Relaxed point defects in DyCuO2 (P63/mmc)

Each is one defect in a periodic cell, named by the atoms that it adds and removes. Nearby atoms may have rearranged, and its site needn't be the most stable one. Unless it was free, the lattice is the bulk crystal's, which may come from another functional.

One O vacancy (Cu18Dy18O35, charge +2), relaxed in r2SCAN:
71
Lattice="10.5885 0 0 5.2942 9.1699 0 0 0 11.3311" pbc="T T T"
Dy 3.511 0.013 0.019
Dy 7.034 0.012 0.038
Dy 5.28 3.068 0.041
Dy 7.044 6.123 0.04
Dy 10.567 6.131 0.039
Dy 14.084 6.134 0.128
O 3.459 2.104 0.988
O 7.083 2.096 0.983
O 8.785 5.044 0.982
O 12.327 5.028 1.025
O 5.289 5.1 1.045
O 6.971 8.18 0.989
O 14.16 8.209 1.032
O 10.56 8.17 1.055
Cu 3.421 2.066 2.794
Cu 7.021 2.05 2.796
Cu 12.332 5.04 2.845
Cu 5.304 5.09 2.85
Cu 8.789 5.118 2.795
Cu 6.992 8.227 2.795
Cu 10.575 8.171 2.876
Cu 14.146 8.203 2.853
Cu 1.119 1.389 3.17
O 3.502 2.03 4.602
O 7.041 2.003 4.605
O 10.636 2.01 4.557
O 5.3 5.09 4.642
O 8.84 5.123 4.604
O 7.051 8.179 4.602
O 12.325 5.083 4.654
O 10.581 8.156 4.686
O 14.111 8.181 4.662
Dy 8.845 3.043 5.537
Dy 5.303 3.054 5.642
Dy 7.065 6.107 5.644
Dy 14.111 6.116 5.622
Dy 3.527 0.002 5.708
Dy 7.053 0 5.715
Dy 10.57 0.001 5.729
Dy 12.343 3.072 5.728
Dy 10.584 6.117 5.708
O 7.094 4.056 6.632
O 1.761 1.021 6.734
O 5.278 1.043 6.715
O 8.826 1.067 6.713
O 3.549 4.078 6.657
O 10.548 4.051 6.711
O 5.3 7.116 6.659
O 8.797 7.134 6.715
O 12.37 7.118 6.724
Cu 7.019 4.098 8.438
Cu 1.699 1.057 8.543
Cu 5.259 1.051 8.532
Cu 8.854 1.085 8.528
Cu 10.541 4.018 8.527
Cu 3.592 4.114 8.455
Cu 5.287 7.071 8.457
Cu 8.779 7.146 8.532
Cu 12.377 7.109 8.543
O 6.955 4.136 10.252
O 3.585 4.155 10.273
O 5.251 7.049 10.275
O 5.265 1.036 10.351
O 1.676 1.071 10.373
O 8.852 1.064 10.359
O 10.564 4.028 10.358
O 12.352 7.133 10.369
O 8.797 7.152 10.352
Dy 1.887 3.171 11.098
Dy 8.645 3.16 11.102
Dy 5.257 9.011 11.106

One O vacancy (Cu18Dy18O35, charge +1, atomic moments summing to 0.6 μB), loosely relaxed in r2SCAN:
71
Lattice="10.5885 0 0 5.2942 9.1699 0 0 0 11.3311" pbc="T T T"
Dy 5.296 3.047 0.01
Dy 7.067 6.115 0.012
Dy 10.596 6.112 0.037
Dy 14.111 6.117 0.031
Dy 12.358 9.164 0.039
O 3.553 2.036 1
O 7.08 2.064 0.991
O 5.3 5.09 0.99
O 8.811 5.062 0.989
O 12.37 5.086 1.046
O 7.067 8.131 0.996
O 14.136 8.141 1.043
O 10.585 8.152 1.054
Cu 11.194 1.692 2.798
Cu 3.284 2.001 2.805
Cu 7.075 2.033 2.802
Cu 5.274 5.105 2.798
Cu 8.833 5.083 2.801
Cu 6.967 8.387 2.8
Cu 12.346 5.046 2.865
Cu 10.59 8.156 2.875
Cu 14.155 8.186 2.861
O 3.476 2.032 4.62
O 7.054 2.019 4.612
O 10.607 2.03 4.573
O 5.267 5.11 4.604
O 8.837 5.108 4.611
O 7.038 8.202 4.615
O 12.324 5.096 4.674
O 10.576 8.16 4.687
O 14.101 8.176 4.671
Dy 5.282 3.063 5.612
Dy 8.835 3.05 5.603
Dy 7.049 6.123 5.61
Dy 3.51 0.013 5.696
Dy 7.048 0.013 5.707
Dy 10.574 0.025 5.684
Dy 12.327 3.059 5.689
Dy 10.572 6.119 5.706
Dy 14.102 6.123 5.662
O 7.054 4.082 6.632
O 1.748 1.029 6.729
O 5.276 1.058 6.698
O 8.82 1.054 6.731
O 3.536 4.079 6.671
O 10.557 4.065 6.73
O 5.297 7.13 6.665
O 8.783 7.132 6.696
O 12.349 7.136 6.728
Cu 7.053 4.077 8.442
Cu 5.292 1.047 8.51
Cu 1.693 1.06 8.54
Cu 10.589 3.989 8.549
Cu 3.529 4.07 8.477
Cu 5.3 7.135 8.471
Cu 8.798 7.119 8.509
Cu 12.352 7.131 8.541
Cu 8.896 1.062 8.55
O 5.312 1.014 10.324
O 3.533 4.077 10.298
O 7.037 4.084 10.262
O 5.292 7.123 10.292
O 8.836 7.118 10.323
O 8.894 1.04 10.384
O 1.705 1.056 10.369
O 10.607 4 10.384
O 12.353 7.132 10.354
Dy 8.716 3.118 11.202
Dy 1.862 3.102 11.297
Dy 5.303 9.06 11.286
Dy 8.837 9.162 11.32

One Dy vacancy (Cu18Dy17O36, charge -3), relaxed in r2SCAN:
71
Lattice="10.5885 0 0 5.2942 9.1699 0 0 0 11.3311" pbc="T T T"
Dy 5.294 3.06 0
O 8.833 5.102 0.99
O 12.341 5.104 0.991
O 10.588 8.14 0.991
O 3.541 2.046 1.078
O 7.047 2.046 1.077
O 10.589 2.375 1.132
O 5.293 5.083 1.077
O 7.347 7.987 1.131
O 13.832 7.989 1.129
Cu 8.823 5.104 2.793
Cu 12.353 5.109 2.794
Cu 10.589 8.151 2.793
Cu 3.573 2.065 2.875
Cu 7.015 2.065 2.874
Cu 10.59 2.235 2.889
Cu 5.294 5.044 2.875
Cu 7.228 8.056 2.888
Cu 13.949 8.054 2.887
O 8.799 5.082 4.616
O 12.377 5.083 4.617
O 10.587 8.181 4.616
O 10.587 2.041 4.688
O 3.564 2.058 4.692
O 7.022 2.06 4.691
O 5.293 5.053 4.692
O 14.114 8.149 4.687
O 7.061 8.151 4.688
Dy 10.588 6.115 5.557
Dy 3.532 0.002 5.663
Dy 7.055 0.002 5.66
Dy 10.588 0.001 5.656
Dy 1.767 3.06 5.66
Dy 8.82 3.06 5.661
Dy 3.528 6.111 5.663
Dy 7.059 6.111 5.661
Dy 5.293 3.058 5.773
O 1.765 1.021 6.633
O 8.824 1.019 6.631
O 10.588 4.116 6.633
O 5.294 7.134 6.631
O 8.857 7.113 6.634
O 12.319 7.115 6.633
O 5.294 0.99 6.712
O 3.502 4.091 6.712
O 7.085 4.092 6.712
Cu 1.931 1.119 8.432
Cu 8.654 1.116 8.429
Cu 5.291 6.938 8.429
Cu 5.291 1.028 8.535
Cu 3.523 4.069 8.535
Cu 7.057 4.072 8.536
Cu 10.587 4.127 8.451
Cu 8.868 7.107 8.452
Cu 12.308 7.108 8.451
O 2.052 1.188 10.189
O 8.531 1.188 10.186
O 10.588 4.093 10.247
O 5.292 6.795 10.185
O 8.837 7.127 10.248
O 12.338 7.126 10.247
O 5.293 1.037 10.337
O 3.54 4.07 10.337
O 7.047 4.071 10.337
Dy 3.467 0.002 11.326
Dy 7.12 0 11.325
Dy 8.855 3.004 11.326
Dy 12.322 3.006 11.328
Dy 10.587 6.114 11.328
Dy 7.028 6.17 11.326
Dy 14.146 6.169 11.326

One Dy vacancy (Cu18Dy17O36, charge -2, atomic moments summing to 1 μB), relaxed in r2SCAN:
71
Lattice="10.5885 0 0 5.2942 9.1699 0 0 0 11.3311" pbc="T T T"
Dy 5.295 3.061 0.007
O 8.832 5.102 0.991
O 12.34 5.102 0.991
O 10.586 8.14 0.992
O 3.54 2.045 1.075
O 7.049 2.044 1.075
O 10.59 2.366 1.133
O 5.293 5.087 1.075
O 7.34 7.995 1.131
O 13.839 7.992 1.13
Cu 8.818 5.1 2.793
Cu 12.354 5.101 2.793
Cu 10.586 8.152 2.793
Cu 3.573 2.065 2.873
Cu 7.016 2.064 2.873
Cu 10.59 2.222 2.882
Cu 5.295 5.046 2.873
Cu 7.221 8.065 2.88
Cu 13.955 8.057 2.881
O 8.799 5.082 4.615
O 12.375 5.084 4.614
O 10.587 8.179 4.614
O 10.587 2.037 4.678
O 3.559 2.055 4.688
O 7.029 2.055 4.688
O 5.293 5.061 4.688
O 7.058 8.153 4.677
O 14.116 8.15 4.678
Dy 10.587 6.114 5.569
Dy 3.537 0.004 5.663
Dy 7.051 0.002 5.661
Dy 10.588 0.001 5.659
Dy 1.769 3.064 5.657
Dy 8.818 3.064 5.661
Dy 3.525 6.107 5.664
Dy 7.061 6.107 5.662
Dy 5.294 3.058 5.757
O 1.763 1.021 6.644
O 8.825 1.019 6.645
O 10.588 4.109 6.635
O 5.294 7.137 6.644
O 8.851 7.118 6.635
O 12.324 7.118 6.635
O 5.295 0.994 6.714
O 3.504 4.089 6.714
O 7.083 4.09 6.713
Cu 1.922 1.117 8.44
Cu 8.665 1.108 8.441
Cu 5.289 6.95 8.44
Cu 5.294 1.027 8.535
Cu 3.522 4.077 8.535
Cu 7.062 4.076 8.535
Cu 10.585 4.124 8.452
Cu 8.868 7.108 8.451
Cu 12.308 7.108 8.451
O 2.044 1.183 10.189
O 8.541 1.18 10.189
O 10.588 4.087 10.248
O 5.291 6.804 10.188
O 8.833 7.129 10.247
O 12.34 7.128 10.248
O 5.295 1.036 10.335
O 3.54 4.071 10.336
O 7.049 4.071 10.337
Dy 3.477 0.003 11.324
Dy 1.739 3.012 11.327
Dy 8.85 3.011 11.328
Dy 10.586 6.113 11.317
Dy 7.034 6.162 11.326
Dy 14.139 6.161 11.326
Dy 12.405 9.169 11.326

One Cu vacancy (Cu17Dy18O36, charge -1), loosely relaxed in r2SCAN:
71
Lattice="10.5885 0 0 5.2942 9.1699 0 0 0 11.3311" pbc="T T T"
Dy 3.528 0 0.004
Dy 7.062 0.001 0.004
Dy 10.588 0.051 0.047
Dy 8.871 3.03 0.049
Dy 12.306 3.03 0.048
Dy 10.589 6.111 0.003
O 3.544 2.036 1.024
O 7.044 2.036 1.024
O 10.589 2.035 0.951
O 5.294 5.094 1.016
O 8.818 5.108 1.024
O 12.359 5.108 1.023
O 7.068 8.139 1.024
O 14.109 8.138 1.023
O 10.589 8.15 1.024
Cu 3.621 2.028 2.832
Cu 6.968 2.029 2.832
Cu 5.293 5.093 2.831
Cu 8.788 5.175 2.831
Cu 12.39 5.177 2.831
Cu 7.111 8.08 2.831
Cu 14.065 8.077 2.831
Cu 10.59 8.152 2.831
O 3.545 2.035 4.64
O 7.042 2.036 4.64
O 5.293 5.094 4.646
O 8.817 5.108 4.639
O 12.358 5.108 4.639
O 7.068 8.138 4.639
O 14.108 8.137 4.639
O 10.587 8.151 4.639
O 10.587 2.038 4.716
Dy 10.589 0.051 5.614
Dy 8.867 3.031 5.616
Dy 12.309 3.031 5.616
Dy 3.528 0.001 5.661
Dy 7.06 0 5.659
Dy 5.294 3.062 5.692
Dy 3.533 6.11 5.691
Dy 7.055 6.11 5.69
Dy 10.589 6.112 5.66
O 1.792 1.003 6.688
O 5.295 1.01 6.687
O 8.798 1.003 6.687
O 3.525 4.073 6.689
O 7.064 4.074 6.689
O 10.589 4.107 6.688
O 5.295 7.138 6.687
O 8.831 7.136 6.686
O 12.346 7.137 6.686
Cu 1.806 0.994 8.496
Cu 5.294 1.003 8.497
Cu 8.782 0.994 8.495
Cu 3.53 4.076 8.498
Cu 7.055 4.077 8.498
Cu 10.588 4.123 8.496
Cu 5.293 7.127 8.496
Cu 8.836 7.139 8.497
Cu 12.34 7.139 8.497
O 1.792 1.003 10.305
O 5.295 1.009 10.308
O 8.797 1.004 10.304
O 3.524 4.072 10.307
O 7.064 4.073 10.307
O 10.588 4.107 10.304
O 5.295 7.137 10.306
O 8.832 7.136 10.308
O 12.345 7.137 10.308
Dy 5.294 3.06 11.303
Dy 3.533 6.112 11.303
Dy 7.056 6.112 11.305

One interstitial O atom (Cu18Dy18O37, charge -1, atomic moments summing to 1 μB), relaxed in r2SCAN:
73
Lattice="10.5885 0 0 5.2942 9.1699 0 0 0 11.3311" pbc="T T T"
Dy 5.291 3.055 0.116
Dy 10.589 6.115 0.14
Dy 0.016 0.009 0.414
O 3.478 2.008 1.005
O 7.105 2.016 1.004
O 10.577 2.208 0.991
O 5.299 5.145 1.003
O 8.77 5.063 1.001
O 12.403 5.061 1.003
O 7.2 8.054 0.99
O 14.003 8.084 0.979
O 10.585 8.212 1.003
O 0.175 0.099 2.829
Cu 3.48 2.011 2.819
Cu 7.118 2.007 2.819
Cu 10.539 2.092 2.828
Cu 8.755 5.056 2.817
Cu 12.424 5.07 2.818
Cu 5.295 5.17 2.818
Cu 7.08 8.071 2.828
Cu 14.002 8.071 2.812
Cu 10.599 8.222 2.818
O 3.478 2.007 4.637
O 7.104 2.016 4.636
O 5.299 5.144 4.636
O 8.772 5.062 4.636
O 12.401 5.06 4.636
O 14.001 8.081 4.649
O 10.584 8.207 4.636
O 10.577 2.208 4.667
O 7.201 8.053 4.666
Dy 0.012 0.007 5.239
Dy 5.29 3.054 5.534
Dy 10.59 6.113 5.512
Dy 14.122 6.128 5.728
Dy 12.37 9.164 5.728
Dy 8.828 3.052 5.757
Dy 12.346 3.055 5.752
Dy 7.058 6.117 5.756
Dy 8.82 9.162 5.751
O 5.294 7.223 6.65
O 1.687 0.973 6.65
O 8.903 0.971 6.65
O 5.299 1.076 6.68
O 3.583 4.049 6.681
O 6.997 4.039 6.685
O 10.589 4.156 6.688
O 8.894 7.091 6.688
O 12.292 7.096 6.681
Cu 1.627 0.938 8.482
Cu 8.958 0.941 8.481
Cu 5.296 1.1 8.486
Cu 3.604 4.034 8.487
Cu 6.967 4.022 8.487
Cu 10.592 4.191 8.489
Cu 8.927 7.077 8.488
Cu 12.26 7.079 8.486
Cu 5.295 7.286 8.481
O 1.684 0.972 10.318
O 8.907 0.972 10.316
O 5.295 1.077 10.295
O 3.581 4.047 10.295
O 6.998 4.039 10.291
O 10.589 4.157 10.291
O 8.895 7.093 10.29
O 12.291 7.096 10.293
O 5.296 7.228 10.315
Dy 8.829 3.048 11.225
Dy 12.344 3.051 11.229
Dy 7.055 6.122 11.223
Dy 14.126 6.13 11.246
Dy 8.814 9.164 11.231
Dy 12.372 9.168 11.245

One interstitial Dy atom (Cu18Dy19O36, charge +3), loosely relaxed in r2SCAN:
73
Lattice="10.5885 0 0 5.2942 9.1699 0 0 0 11.3311" pbc="T T T"
O 7.063 2.055 1.002
O 5.308 5.089 0.998
O 8.813 5.083 1
O 12.352 5.069 0.979
O 10.567 8.166 0.975
O 14.139 8.164 0.978
O 3.347 1.903 1.22
O 10.764 1.933 1.174
O 7.073 8.374 1.22
Dy 1.826 0.979 2.807
Cu 7.009 2.13 2.801
Cu 4.385 2.272 2.825
Cu 9.971 2.346 2.826
Cu 5.413 5.067 2.798
Cu 8.71 5.101 2.8
Cu 12.323 5.09 2.79
Cu 7.101 7.262 2.825
Cu 10.555 8.189 2.787
Cu 14.126 8.176 2.79
O 3.33 1.914 4.408
O 7.057 8.386 4.41
O 10.719 1.96 4.494
O 7.05 2.064 4.602
O 5.306 5.092 4.602
O 8.798 5.091 4.603
O 12.341 5.079 4.605
O 10.559 8.172 4.603
O 14.126 8.17 4.605
Dy 10.592 6.129 5.616
Dy 14.099 6.127 5.615
Dy 12.345 9.162 5.622
Dy 5.306 3.076 5.665
Dy 8.81 3.069 5.663
Dy 12.346 3.091 5.736
Dy 7.052 6.093 5.667
Dy 8.84 9.162 5.745
Dy 15.851 9.161 5.736
O 5.287 1.057 6.639
O 8.812 1.05 6.642
O 3.547 4.067 6.638
O 7.05 4.081 6.644
O 10.562 4.074 6.642
O 5.312 7.124 6.638
O 8.793 7.124 6.639
O 12.346 7.139 6.643
O 1.757 1.026 6.665
Cu 1.759 1.023 8.47
Cu 5.289 1.072 8.458
Cu 8.826 1.072 8.459
Cu 3.564 4.043 8.458
Cu 10.55 4.047 8.459
Cu 7.047 4.083 8.465
Cu 5.34 7.12 8.457
Cu 8.778 7.115 8.456
Cu 12.346 7.14 8.459
O 1.765 1.019 10.277
O 8.829 1.049 10.282
O 5.295 1.055 10.281
O 3.557 4.054 10.283
O 7.056 4.077 10.292
O 10.569 4.058 10.282
O 5.327 7.12 10.281
O 8.797 7.114 10.279
O 12.353 7.134 10.28
Dy 12.356 3.081 11.202
Dy 8.85 9.154 11.181
Dy 15.863 9.155 11.2
Dy 5.306 3.065 11.29
Dy 8.813 3.066 11.274
Dy 7.061 6.1 11.288
Dy 10.599 6.118 11.313
Dy 14.112 6.118 11.309
Dy 12.356 9.161 11.307

One interstitial Dy atom (Cu18Dy19O36, charge +2, atomic moments summing to 0.7 μB), loosely relaxed in r2SCAN:
73
Lattice="10.5885 0 0 5.2942 9.1699 0 0 0 11.3311" pbc="T T T"
Dy 8.818 3.039 0.019
Dy 7.05 6.089 0.087
O 7.03 2.028 0.996
O 5.249 5.038 0.983
O 8.861 5.067 0.979
O 12.342 5.084 0.976
O 10.568 8.128 0.973
O 14.133 8.142 0.981
O 3.368 1.948 1.192
O 10.806 1.946 1.245
O 7.051 8.454 1.254
Dy 1.761 1.005 2.815
Cu 6.889 2.109 2.799
Cu 4.194 2.591 2.818
Cu 10.325 3.097 2.812
Cu 5.389 5.021 2.8
Cu 12.262 5.003 2.796
Cu 8.779 5.094 2.793
Cu 7.083 7.174 2.814
Cu 10.57 8.108 2.789
Cu 14.124 8.104 2.792
O 3.368 1.946 4.442
O 10.806 1.946 4.381
O 7.051 8.453 4.376
O 7.028 2.03 4.604
O 5.25 5.039 4.62
O 8.857 5.068 4.611
O 12.338 5.083 4.62
O 10.565 8.127 4.61
O 14.133 8.143 4.607
Dy 7.05 6.09 5.52
Dy 8.811 3.047 5.592
Dy 3.529 6.112 5.637
Dy 12.347 9.149 5.607
Dy 5.307 3.055 5.681
Dy 12.351 3.073 5.722
Dy 10.583 6.107 5.676
Dy 8.835 9.149 5.716
Dy 15.867 9.159 5.709
O 5.286 1.02 6.644
O 8.826 1.042 6.629
O 10.552 4.019 6.644
O 3.539 4.055 6.649
O 7.082 4.083 6.621
O 5.348 7.122 6.631
O 8.746 7.114 6.635
O 12.359 7.129 6.648
O 1.762 1.014 6.664
Cu 1.758 1.008 8.467
Cu 5.256 1.035 8.46
Cu 8.839 1.06 8.456
Cu 3.54 4.031 8.46
Cu 10.527 3.971 8.461
Cu 7.106 4.098 8.461
Cu 5.375 7.119 8.464
Cu 8.689 7.111 8.462
Cu 12.372 7.127 8.457
O 1.762 1.016 10.273
O 5.28 1.019 10.28
O 8.831 1.042 10.288
O 3.538 4.049 10.276
O 10.555 4.013 10.283
O 7.084 4.081 10.306
O 5.352 7.125 10.301
O 8.744 7.118 10.294
O 12.362 7.129 10.269
Dy 12.352 3.068 11.228
Dy 8.829 9.154 11.234
Dy 15.872 9.163 11.238
Dy 5.306 3.053 11.26
Dy 3.529 6.11 11.295
Dy 10.588 6.105 11.254
Dy 12.35 9.151 11.32

One interstitial Cu atom (Cu19Dy18O36, charge +1), loosely relaxed in r2SCAN:
73
Lattice="10.5885 0 0 5.2942 9.1699 0 0 0 11.3311" pbc="T T T"
Dy 7.06 0.003 0.019
Dy 5.31 3.062 0.048
Dy 8.813 3.061 0.049
Dy 3.537 6.109 0.017
Dy 7.061 6.099 0.05
Dy 10.584 6.11 0.019
O 3.473 2 1.04
O 10.65 1.995 1.043
O 12.355 5.053 0.968
O 7.057 8.223 1.039
O 10.556 8.168 0.972
O 14.153 8.168 0.969
O 7.062 2.034 1.071
O 5.295 5.093 1.071
O 8.828 5.092 1.071
Cu 1.757 1.029 1.971
Cu 12.352 5.073 2.78
Cu 10.572 8.157 2.784
Cu 14.139 8.16 2.782
Cu 3.667 2.1 2.861
Cu 7.073 2.075 2.886
Cu 10.437 2.101 2.865
Cu 5.33 5.076 2.886
Cu 8.801 5.066 2.886
Cu 7.053 8.008 2.862
O 12.352 5.092 4.593
O 10.587 8.148 4.597
O 14.117 8.149 4.594
O 3.577 2.06 4.659
O 7.061 2.062 4.694
O 10.536 2.062 4.663
O 5.316 5.08 4.693
O 8.804 5.078 4.694
O 7.058 8.097 4.661
Dy 12.352 3.067 5.639
Dy 10.599 6.115 5.642
Dy 14.107 6.116 5.64
Dy 8.834 9.162 5.644
Dy 12.354 9.157 5.641
Dy 15.871 9.163 5.643
Dy 5.3 3.058 5.739
Dy 8.819 3.058 5.745
Dy 7.06 6.106 5.738
O 1.765 1.019 6.645
O 5.296 0.986 6.687
O 8.823 0.984 6.688
O 3.502 4.089 6.685
O 7.058 4.076 6.747
O 10.619 4.09 6.69
O 5.267 7.146 6.683
O 8.852 7.146 6.687
O 12.354 7.131 6.686
Cu 1.765 1.017 8.454
Cu 5.317 1.021 8.493
Cu 8.802 1.019 8.493
Cu 3.545 4.089 8.49
Cu 7.061 4.074 8.55
Cu 10.578 4.089 8.495
Cu 5.287 7.107 8.488
Cu 8.832 7.108 8.493
Cu 12.354 7.129 8.504
O 1.766 1.017 10.265
O 5.323 1.058 10.306
O 8.796 1.058 10.306
O 3.581 4.076 10.304
O 10.542 4.077 10.308
O 5.318 7.084 10.302
O 8.804 7.087 10.305
O 12.355 7.13 10.323
O 7.063 4.076 10.367
Dy 12.356 3.099 11.167
Dy 8.864 9.145 11.17
Dy 15.845 9.143 11.164

O in place of one Dy atom (Cu18Dy17O37, charge -1, atomic moments summing to 1.9 μB), loosely relaxed in r2SCAN:
72
Lattice="10.5885 0 0 5.2942 9.1699 0 0 0 11.3311" pbc="T T T"
Dy 8.877 3.041 0.02
Dy 5.324 3.073 0.021
Dy 10.622 6.132 0.004
Dy 7.076 6.167 0.013
O 14.471 8.357 0.539
O 8.86 5.115 0.997
O 12.374 5.081 0.987
O 10.585 8.174 0.988
O 7.074 2.03 1.068
O 3.559 2.054 1.062
O 10.627 2.347 1.122
O 5.3 5.115 1.065
O 7.351 8.026 1.121
O 13.367 7.719 1.361
Cu 8.865 5.126 2.79
Cu 12.405 5.122 2.791
Cu 10.629 8.181 2.792
Cu 3.586 2.071 2.861
Cu 7.029 2.058 2.864
Cu 10.643 2.211 2.863
Cu 5.32 5.075 2.861
Cu 7.239 8.106 2.862
Cu 13.759 7.94 3.069
O 8.849 5.111 4.603
O 12.426 5.109 4.616
O 10.636 8.205 4.617
O 3.588 2.072 4.673
O 7.071 2.062 4.675
O 10.637 2.057 4.655
O 5.326 5.094 4.674
O 7.099 8.182 4.655
O 14.174 8.183 4.771
Dy 3.581 0.024 5.648
Dy 8.857 3.095 5.627
Dy 7.109 6.123 5.631
Dy 10.631 6.137 5.567
Dy 0.059 0.036 5.661
Dy 7.082 0.03 5.698
Dy 1.811 3.09 5.65
Dy 5.335 3.08 5.705
Dy 3.569 6.119 5.698
O 1.816 1.05 6.639
O 8.881 1.07 6.619
O 10.621 4.124 6.629
O 8.885 7.138 6.628
O 12.352 7.131 6.637
O 5.366 7.163 6.62
O 5.32 1.033 6.701
O 3.557 4.091 6.703
O 7.122 4.11 6.708
Cu 1.942 1.123 8.432
Cu 8.644 1.245 8.38
Cu 10.593 4.131 8.45
Cu 5.396 6.906 8.385
Cu 8.879 7.101 8.447
Cu 12.31 7.108 8.444
Cu 5.322 1.057 8.514
Cu 3.578 4.07 8.516
Cu 7.109 4.087 8.537
O 8.488 1.306 10.102
O 5.377 6.71 10.103
O 2.036 1.175 10.175
O 10.602 4.103 10.248
O 8.858 7.129 10.245
O 12.34 7.124 10.232
O 5.32 1.059 10.309
O 3.58 4.079 10.311
O 7.082 4.087 10.341
Dy 3.506 0.015 11.3
Dy 7.114 0.019 11.256
Dy 1.766 3.027 11.302
Dy 3.576 6.155 11.257

O in place of one Dy atom (Cu18Dy17O37, charge -3), loosely relaxed in r2SCAN:
72
Lattice="10.5885 0 0 5.2942 9.1699 0 0 0 11.3311" pbc="T T T"
Dy 7.114 0.008 0.002
Dy 1.738 2.993 0.029
Dy 8.862 2.991 0.024
Dy 7.051 6.168 0.08
Dy 14.134 6.167 0.08
O 8.853 5.107 0.998
O 12.332 5.108 1.003
O 10.59 8.138 0.986
O 3.562 2.048 1.091
O 7.036 2.048 1.09
O 5.299 5.052 1.094
O 10.594 2.366 1.182
O 7.496 7.964 1.223
O 13.699 7.967 1.219
Cu 8.861 5.121 2.795
Cu 12.318 5.123 2.799
Cu 10.571 8.189 2.794
Cu 3.581 2.071 2.889
Cu 7.005 2.072 2.887
Cu 10.589 2.269 2.941
Cu 5.295 5.037 2.882
Cu 7.333 8.081 2.96
Cu 13.84 8.072 2.959
O 8.814 5.106 4.614
O 12.349 5.109 4.618
O 10.574 8.227 4.628
O 3.554 2.099 4.713
O 7.017 2.104 4.711
O 10.577 2.094 4.735
O 5.285 5.075 4.692
O 7.057 8.23 4.729
O 14.102 8.222 4.729
Dy 7.068 6.154 5.594
Dy 10.58 6.158 5.579
Dy 14.092 6.153 5.606
Dy 3.527 0.044 5.698
Dy 7.042 0.044 5.685
Dy 10.578 0.064 5.68
Dy 8.811 3.106 5.702
Dy 12.347 3.106 5.694
Dy 5.286 3.105 5.793
O 8.838 7.139 6.642
O 12.32 7.145 6.642
O 5.288 7.18 6.552
O 5.288 1.042 6.724
O 1.758 1.069 6.665
O 8.808 1.064 6.664
O 3.496 4.157 6.715
O 7.075 4.162 6.715
O 10.581 4.163 6.65
Cu 5.288 6.67 8.247
Cu 1.912 1.144 8.465
Cu 5.293 1.065 8.541
Cu 8.653 1.133 8.464
Cu 3.504 4.118 8.542
Cu 7.081 4.121 8.543
Cu 10.588 4.132 8.462
Cu 8.853 7.096 8.459
Cu 12.316 7.103 8.459
O 5.297 6.202 9.951
O 2.027 1.178 10.223
O 8.559 1.178 10.221
O 5.298 1.036 10.336
O 3.507 4.061 10.346
O 7.094 4.063 10.347
O 10.595 4.08 10.259
O 8.816 7.114 10.253
O 12.37 7.114 10.254
O 5.299 7.502 10.756
Dy 3.48 0.012 11.329
Dy 5.3 3.07 11.305
Dy 10.592 6.122 11.319

O in place of one Dy atom (Cu18Dy17O37, charge -5), loosely relaxed in r2SCAN:
72
Lattice="10.5885 0 0 5.2942 9.1699 0 0 0 11.3311" pbc="T T T"
Dy 12.341 3.074 -0.001
Dy 3.678 6.241 0.412
Dy 6.892 6.241 0.41
O 3.591 2.059 0.895
O 6.984 2.062 0.892
O 10.577 8.247 0.877
O 10.582 2.447 1.145
O 5.287 4.635 1.085
O 8.846 5.142 1.073
O 12.315 5.142 1.077
O 7.581 8.161 1.187
O 13.579 8.16 1.191
O 5.286 6.921 2.068
Cu 3.624 2.108 2.699
Cu 6.966 2.109 2.694
Cu 10.574 8.187 2.686
Cu 10.59 2.229 2.896
Cu 5.294 4.993 2.893
Cu 8.872 5.119 2.872
Cu 12.305 5.119 2.875
Cu 14.168 8.049 2.897
Cu 7.015 8.059 2.896
O 3.508 2.086 4.529
O 7.09 2.088 4.523
O 10.59 8.057 4.51
O 10.591 1.99 4.699
O 8.808 5.128 4.694
O 12.374 5.13 4.697
O 5.296 5.159 4.747
O 6.935 8.09 4.739
O 14.252 8.085 4.741
Dy 8.805 9.148 5.374
Dy 12.382 9.148 5.366
Dy 5.299 3.062 5.509
Dy 1.779 3.057 5.61
Dy 8.815 3.057 5.617
Dy 10.59 6.134 5.692
Dy 3.551 6.118 5.774
Dy 7.043 6.119 5.77
Dy 5.298 9.157 5.802
O 5.301 0.969 6.443
O 1.872 1.02 6.567
O 8.725 1.017 6.566
O 10.593 4.067 6.637
O 8.85 7.214 6.635
O 12.33 7.216 6.634
O 3.545 4.011 6.656
O 7.05 4.014 6.656
O 5.297 7.132 6.814
Cu 5.296 0.964 8.268
Cu 8.678 1.149 8.37
Cu 1.897 1.165 8.37
Cu 10.588 4.132 8.455
Cu 3.469 4.177 8.474
Cu 7.101 4.194 8.474
Cu 8.811 7.086 8.457
Cu 12.351 7.089 8.457
Cu 5.293 6.897 8.615
O 5.286 0.985 10.065
O 1.936 1.272 10.127
O 8.622 1.275 10.124
O 3.459 4.216 10.275
O 7.114 4.218 10.275
O 10.582 4.153 10.253
O 8.783 7.083 10.25
O 12.378 7.081 10.25
O 5.284 6.801 10.382
Dy 5.288 3.08 10.993
Dy 3.454 0.031 11.142
Dy 7.116 0.026 11.146
Dy 8.824 3.074 11.327
Dy 10.58 6.182 11.323
